Relaxed structures from a DFT study of these cases:
- an O vacancy with added F near the interface of amorphous SiO2 on amorphous InGaZnO4 (model 2)
- an O vacancy near the interface of amorphous SiO2 on amorphous InGaZnO4 (model 2)

They can include metastable forms and reference structures, such as a clean host or a free molecule. Learned potentials proposed many of the starting structures, and made any amorphous part.

A periodic cell (FGa20In20O149Si35Zn20, charge -1), relaxed in HSE06:
245
Lattice="11 0 0 0 11 0 0 0 26.7144" pbc="T T T"
In 8.289 5.698 0.006
O 6.941 1.415 0.145
In 0.009 9.07 0.094
Zn 8.992 1.179 0.224
O 3.551 9.087 0.158
O 7.209 3.91 0.525
Zn 10.678 3.561 0.628
O 6.659 6.868 0.721
O 6.865 9.457 0.893
Zn 5.902 0.104 0.988
O 9.756 10.592 0.966
Ga 2.558 10.567 1.134
Zn 2.689 7.611 1.27
O 9.813 7.924 1.388
O 9.482 2.431 1.738
O 3.995 6.301 1.728
O 4.245 0.053 1.818
Zn 2.31 2.631 1.752
O 1.482 9.221 1.835
O 0.966 4.13 2.007
O 9.044 5.385 2.013
O 1.647 0.9 2.157
Zn 10.75 6.571 2.325
In 8.539 9.287 2.292
Zn 10.569 0.805 2.429
In 7.911 3.485 2.601
In 5.752 6.719 2.615
O 1.532 6.885 2.944
O 3.5 3.395 2.981
In 2.897 5.33 3.239
O 6.617 2.072 3.376
O 7.493 7.695 3.44
Ga 4.595 10.314 3.506
O 8.961 10.89 3.517
O 6.783 5.137 3.627
Ga 1.666 8.636 3.661
O 3.568 8.813 3.74
O 6.402 10.245 3.735
In 0.128 3.694 3.843
Ga 8.53 6.042 3.779
Zn 4.818 2.459 4.007
O 0.184 1.714 4.201
Zn 1.953 0.896 4.28
O 9.188 4.134 4.339
Ga 7.385 0.733 4.43
O 4.481 6.348 4.439
O 10.111 6.759 4.383
O 3.916 0.675 4.531
O 0.963 10.077 4.62
O 1.58 4.746 5.046
Zn 10.115 0.163 5.131
Zn 6.931 8.737 5.122
Ga 5.782 5.229 5.327
O 4.588 3.762 5.532
O 1.832 7.847 5.547
Ga 3.761 7.797 5.489
O 8.679 1.443 5.602
O 5.087 9.085 5.981
O 8.391 9.631 6.041
Ga 2.806 3.715 6.094
In 0.262 6.45 6.128
O 6.667 6.821 6.141
O 6.246 1.002 6.202
O 2.368 1.914 6.16
O 7.12 4.329 6.337
In 9.08 3.359 6.366
Ga 1.151 9.588 6.469
In 4.403 0.117 6.556
O 0.049 0.083 6.897
O 9.585 5.433 7.068
O 4.006 6.786 7.074
Zn 6.236 2.757 7.179
Zn 7.962 0.51 7.272
Ga 0.932 1.625 7.319
O 10.922 3.15 7.339
Ga 7.772 5.88 7.313
O 2.765 9.956 7.263
O 10.93 8.429 7.418
Zn 5.611 7.83 7.546
Ga 9.115 8.914 7.528
O 2.671 4.194 7.835
O 8.097 2.397 8.035
O 1.105 6.244 8.192
Ga 2.985 5.974 8.335
O 8.246 7.513 8.338
O 4.525 0.648 8.65
O 5.244 3.365 8.622
Zn 0.124 4.571 8.683
O 8.512 10.239 8.716
Zn 3.452 2.579 8.805
O 1.737 1.569 8.959
O 7.194 5.37 9.045
O 5.527 8.852 9.101
Ga 0.725 7.923 9.243
In 3.599 9.774 9.191
O 2.644 7.868 9.624
Ga 8.546 2.804 9.755
Ga 5.621 4.671 9.802
O 4.065 5.745 9.832
Ga 8.752 6.263 9.802
Zn 10.039 10.679 9.927
O 0.719 9.693 9.995
O 9.96 1.638 10.075
O 9.504 4.473 10.097
O 10.345 7.209 10.199
In 7.264 9.104 10.205
Ga 0.714 2.1 10.361
In 5.223 1.209 10.677
O 3.848 2.8 10.746
O 1.105 3.913 10.685
O 7.086 2.297 10.753
Ga 3.66 7.127 11.143
O 3.68 10.647 11.122
O 7.909 7.223 11.165
O 9.017 9.792 11.392
Ga 2.806 4.036 11.524
O 6.405 10.579 11.481
O 5.838 4.804 11.643
O 1.045 1.128 11.83
In 1.694 10.16 11.818
Zn 10.614 4.657 11.904
O 5.3 7.74 11.857
O 2.923 5.779 12.242
In 9.678 7.965 12.266
Zn 6.524 3.204 12.444
O 2.812 8.429 12.392
In 8.15 0.453 12.531
In 4.762 9.579 12.625
In 6.681 6.352 12.669
O 10.845 6.313 12.762
O 5.525 1.728 13.117
O 10.464 3.112 13.24
Zn 1.481 7.148 13.211
O 2.689 3.45 13.285
O 8.008 4.003 13.35
O 0.332 8.983 13.349
In 1.226 1.99 13.703
Si 8.948 2.753 13.724
O 8.246 7.186 13.813
O 1.887 10.948 13.923
O 8.316 10.1 14.092
In 3.44 5.078 14.235
O 5.329 6.04 14.418
O 5.197 10.439 14.362
Si 5.292 1.021 14.558
Si 0.887 9.896 14.604
O 2.244 6.565 15.067
O 3.916 1.555 15.231
O 8.877 2.348 15.313
O 10.662 10.675 15.293
Si 8.372 7.345 15.416
Si 9.132 10.113 15.444
O 6.441 1.468 15.633
O 1.482 2.59 15.614
O 4.25 8.098 15.71
O 1.695 9.023 15.695
Si 5.417 6.981 15.765
O 9.286 8.566 15.928
O 6.862 7.608 15.96
Si 2.677 7.809 16.03
Si 2.961 2.452 16.122
O 9.015 6.025 16.082
O 3.741 3.97 16.176
Si 7.895 1.522 16.321
O 8.462 0.037 16.589
O 5.106 6.022 17.021
F 10.472 4.192 17.126
Si 4.589 4.579 17.458
Si 9.48 5.358 17.458
O 2.961 1.971 17.647
O 2.573 7.539 17.614
O 7.887 2.197 17.8
O 5.813 3.644 17.851
O 8.179 4.786 18.204
O 10.23 6.386 18.439
O 0.617 0.836 18.489
Si 7.277 3.495 18.521
O 3.614 4.731 18.711
Si 1.907 1.8 18.833
Si 2.608 7.906 19.18
O 1.353 3.217 19.361
O 9.809 9.802 19.404
O 2.996 9.446 19.469
Si 10.794 0.08 19.667
O 1.171 7.529 19.786
Si 10.847 6.634 19.907
O 2.839 1.078 19.95
O 3.687 7.015 19.975
O 7.167 3.431 20.135
Si 3.832 5.427 20.159
O 9.889 1.172 20.474
Si 2.542 10.599 20.516
O 0.16 5.203 20.616
Si 1.282 4.037 20.747
O 5.316 5.205 20.69
O 0.948 10.501 20.659
O 9.819 7.533 20.776
Si 9.311 9.057 20.79
O 2.694 4.765 21.092
O 7.718 9.098 21.108
Si 6.466 4.281 21.33
Si 9.374 0.664 21.93
O 1.008 2.913 21.871
O 9.835 10.073 21.993
O 3.207 10.479 21.951
O 7.759 0.579 22.07
O 7.46 5.253 22.128
O 5.732 3.223 22.288
O 5.657 9.905 22.416
Si 7.244 10.042 22.363
O 10.019 1.629 23.041
Si 4.357 10.605 23.048
Si 0.47 2.327 23.262
O 8.686 7.353 23.349
O 9.685 5.018 23.39
Si 8.25 5.783 23.446
O 4.766 1.101 23.457
Si 5.218 2.622 23.663
O 7.849 9.705 23.834
O 1.373 1.244 24.071
O 3.891 3.388 24.229
O 0.521 3.54 24.307
O 0.966 6.053 24.321
Si 8.855 8.562 24.416
O 3.819 9.874 24.364
Si 10.8 4.95 24.528
O 6.395 2.785 24.768
O 7.505 5.495 24.816
O 3.269 7.325 24.859
O 10.306 9.017 24.864
Si 2.075 6.399 25.446
Si 4.014 8.665 25.399
O 5.609 8.383 25.458
Si 1.194 1.293 25.698
Si 3.432 3.542 25.765
O 8.166 8.02 25.813
O 2.742 4.979 25.981
O 10.195 4.967 26.046
O 10.775 1.865 26.201
O 2.359 2.385 26.293
O 1.531 10.833 26.289
Si 6.324 2.869 26.388
O 1.329 7.191 26.629
Si 6.749 8.223 26.562
O 4.732 3.174 26.697

A periodic cell (FGa20In20O149Si35Zn20, net moment 1 μB), relaxed in HSE06:
245
Lattice="11 0 0 0 11 0 0 0 26.7144" pbc="T T T"
In 8.31 5.712 0.027
O 6.943 1.431 0.141
In 0 9.064 0.088
O 3.545 9.081 0.149
Zn 8.998 1.179 0.209
O 7.207 3.923 0.538
Zn 10.694 3.551 0.617
O 6.672 6.873 0.727
Zn 5.882 0.112 0.936
O 6.83 9.457 0.9
O 9.743 10.585 0.968
Ga 2.549 10.558 1.111
Zn 2.687 7.603 1.249
O 9.793 7.906 1.375
O 9.496 2.428 1.744
Zn 2.324 2.605 1.737
O 3.977 6.279 1.716
O 4.236 0.055 1.794
O 1.473 9.211 1.82
O 0.979 4.114 2.018
O 9.048 5.368 2.034
O 1.638 0.885 2.154
Zn 10.731 6.562 2.321
In 8.515 9.273 2.271
Zn 10.56 0.782 2.417
In 7.904 3.463 2.589
In 5.737 6.686 2.601
O 1.508 6.867 2.94
O 3.481 3.364 3.011
In 2.859 5.3 3.202
O 6.613 2.054 3.379
O 7.473 7.67 3.435
Ga 4.578 10.289 3.464
O 8.94 10.859 3.52
O 6.77 5.106 3.63
Ga 1.653 8.62 3.638
O 3.556 8.783 3.72
O 6.377 10.222 3.744
In 0.097 3.655 3.825
Ga 8.509 6.024 3.782
Zn 4.815 2.424 4.006
O 0.161 1.68 4.206
Zn 1.931 0.867 4.257
Ga 7.371 0.703 4.415
O 9.168 4.104 4.358
O 4.453 6.291 4.43
O 10.084 6.74 4.399
O 3.889 0.642 4.501
O 0.942 10.045 4.61
Zn 10.101 0.132 5.122
O 1.556 4.705 5.061
Zn 6.91 8.713 5.099
Ga 5.763 5.182 5.313
O 1.812 7.815 5.535
Ga 3.737 7.75 5.463
O 8.65 1.391 5.616
O 4.6 3.691 5.578
O 5.062 9.036 5.961
Ga 2.793 3.665 6.079
In 0.263 6.397 6.093
O 6.656 6.769 6.123
O 8.349 9.597 6.061
O 6.208 0.978 6.211
O 2.345 1.869 6.175
In 9.038 3.297 6.363
O 7.077 4.275 6.376
In 4.364 0.062 6.5
Ga 1.122 9.537 6.451
O 0.02 0.028 6.899
O 9.569 5.375 7.09
O 3.981 6.748 7.06
Zn 6.171 2.723 7.204
O 2.732 9.906 7.247
Zn 7.912 0.446 7.259
Ga 0.905 1.567 7.326
O 10.889 3.089 7.338
Ga 7.754 5.84 7.301
O 10.905 8.374 7.421
Zn 5.591 7.789 7.503
Ga 9.092 8.873 7.531
O 2.8 4.148 7.833
O 8.06 2.338 8.071
O 1.084 6.163 8.164
Ga 2.966 5.954 8.334
O 8.226 7.46 8.333
O 4.463 0.599 8.569
Zn 10.975 4.574 8.598
O 8.461 10.181 8.731
Zn 3.389 2.557 8.834
O 5.384 3.095 8.906
O 1.701 1.528 8.979
O 7.164 5.324 9.038
O 5.482 8.796 9.066
Ga 0.689 7.866 9.217
In 3.568 9.718 9.156
O 2.604 7.792 9.597
Ga 8.582 2.749 9.759
Ga 5.617 4.663 9.822
O 4.071 5.703 9.826
Ga 8.717 6.223 9.793
O 0.628 9.622 10.005
Zn 9.966 10.632 9.952
O 9.968 1.584 10.083
O 9.489 4.434 10.096
O 10.326 7.137 10.196
In 7.187 9.04 10.194
In 5.273 1.259 10.414
Ga 0.709 2.072 10.393
O 3.768 2.676 10.815
O 1.108 3.867 10.759
O 7.271 2.129 10.951
O 3.598 10.631 11.049
Ga 3.643 7.102 11.139
O 7.884 7.184 11.148
O 8.887 9.786 11.433
O 6.255 10.591 11.357
Ga 2.81 3.992 11.575
O 5.852 4.771 11.664
O 5.284 7.769 11.824
In 1.651 10.144 11.766
O 0.934 1.099 11.891
Zn 10.663 4.689 11.875
In 9.676 7.959 12.219
O 2.94 5.747 12.253
In 7.88 0.494 12.419
O 2.783 8.396 12.36
Zn 6.554 3.243 12.511
In 4.65 9.618 12.593
In 6.653 6.39 12.681
O 10.827 6.32 12.782
Zn 1.472 7.143 13.227
O 2.734 3.425 13.337
O 0.327 9.006 13.312
O 6.031 1.642 13.373
O 10.483 3.194 13.368
O 8.009 4.213 13.404
In 1.268 1.943 13.732
O 8.201 7.356 13.774
Si 8.981 3.057 13.91
O 2.031 10.885 13.862
O 8.307 10.583 14.174
In 3.45 5.084 14.27
O 5.25 10.375 14.344
O 5.334 6.094 14.414
Si 0.957 9.905 14.543
Si 5.457 0.916 14.716
O 2.235 6.562 15.074
O 4.048 1.568 15.197
O 10.783 10.816 15.168
O 8.724 2.511 15.4
Si 8.355 7.512 15.377
Si 9.242 10.337 15.422
O 1.576 2.514 15.628
O 4.22 8.12 15.72
O 1.657 9.009 15.681
Si 5.419 7.041 15.765
O 9.286 8.756 15.782
O 6.845 7.726 15.94
O 6.457 1.239 15.964
Si 2.653 7.81 16.045
Si 3.068 2.42 16.123
O 9.026 6.214 16.057
O 3.809 3.962 16.176
Si 7.941 1.553 16.49
O 8.754 0.185 16.706
F 10.473 4.33 16.977
O 5.143 6.052 17.004
Si 9.497 5.483 17.405
Si 4.638 4.607 17.462
O 3.047 1.946 17.649
O 2.542 7.554 17.624
O 7.966 2.265 17.936
O 5.875 3.693 17.867
O 8.209 4.88 18.143
O 10.275 6.461 18.407
O 0.671 0.831 18.474
Si 7.334 3.598 18.564
O 3.645 4.757 18.696
Si 1.961 1.798 18.82
Si 2.611 7.933 19.191
O 1.392 3.221 19.322
O 9.846 9.802 19.392
O 3.007 9.471 19.464
Si 10.825 0.088 19.65
O 1.189 7.55 19.824
Si 10.861 6.657 19.901
O 2.873 1.095 19.962
O 3.706 7.04 19.956
O 7.241 3.569 20.17
Si 3.835 5.454 20.15
O 9.909 1.182 20.441
Si 2.562 10.618 20.524
O 0.152 5.199 20.561
Si 1.286 4.044 20.709
O 5.307 5.236 20.704
O 0.967 10.527 20.663
O 9.82 7.537 20.77
Si 9.328 9.069 20.779
O 2.683 4.794 21.064
O 7.733 9.112 21.091
Si 6.47 4.351 21.364
O 1.014 2.929 21.843
Si 9.385 0.681 21.898
O 7.769 0.599 22.032
O 9.845 10.091 21.978
O 3.218 10.488 21.962
O 7.42 5.345 22.178
O 5.756 3.249 22.287
Si 7.256 10.064 22.34
O 5.669 9.919 22.397
O 10.026 1.647 23.012
Si 4.38 10.62 23.045
Si 0.476 2.341 23.235
O 4.796 1.117 23.449
O 9.661 5.029 23.402
O 8.712 7.391 23.368
Si 8.248 5.834 23.478
Si 5.234 2.641 23.657
O 7.854 9.744 23.82
O 1.377 1.26 24.054
O 3.898 3.395 24.221
O 0.516 3.548 24.287
O 0.95 6.063 24.31
Si 8.858 8.612 24.42
O 3.849 9.898 24.371
Si 10.791 4.953 24.523
O 6.403 2.817 24.769
O 3.249 7.342 24.837
O 7.511 5.549 24.854
O 10.308 9.071 24.867
Si 2.064 6.407 25.427
Si 4.011 8.668 25.385
O 5.6 8.36 25.455
Si 1.195 1.3 25.678
Si 3.432 3.553 25.753
O 8.168 8.078 25.82
O 2.738 4.989 25.964
O 10.205 4.963 26.052
O 10.775 1.866 26.193
O 2.357 2.395 26.287
O 1.531 10.841 26.274
Si 6.325 2.888 26.386
O 1.32 7.19 26.62
Si 6.742 8.225 26.557
O 4.729 3.188 26.695
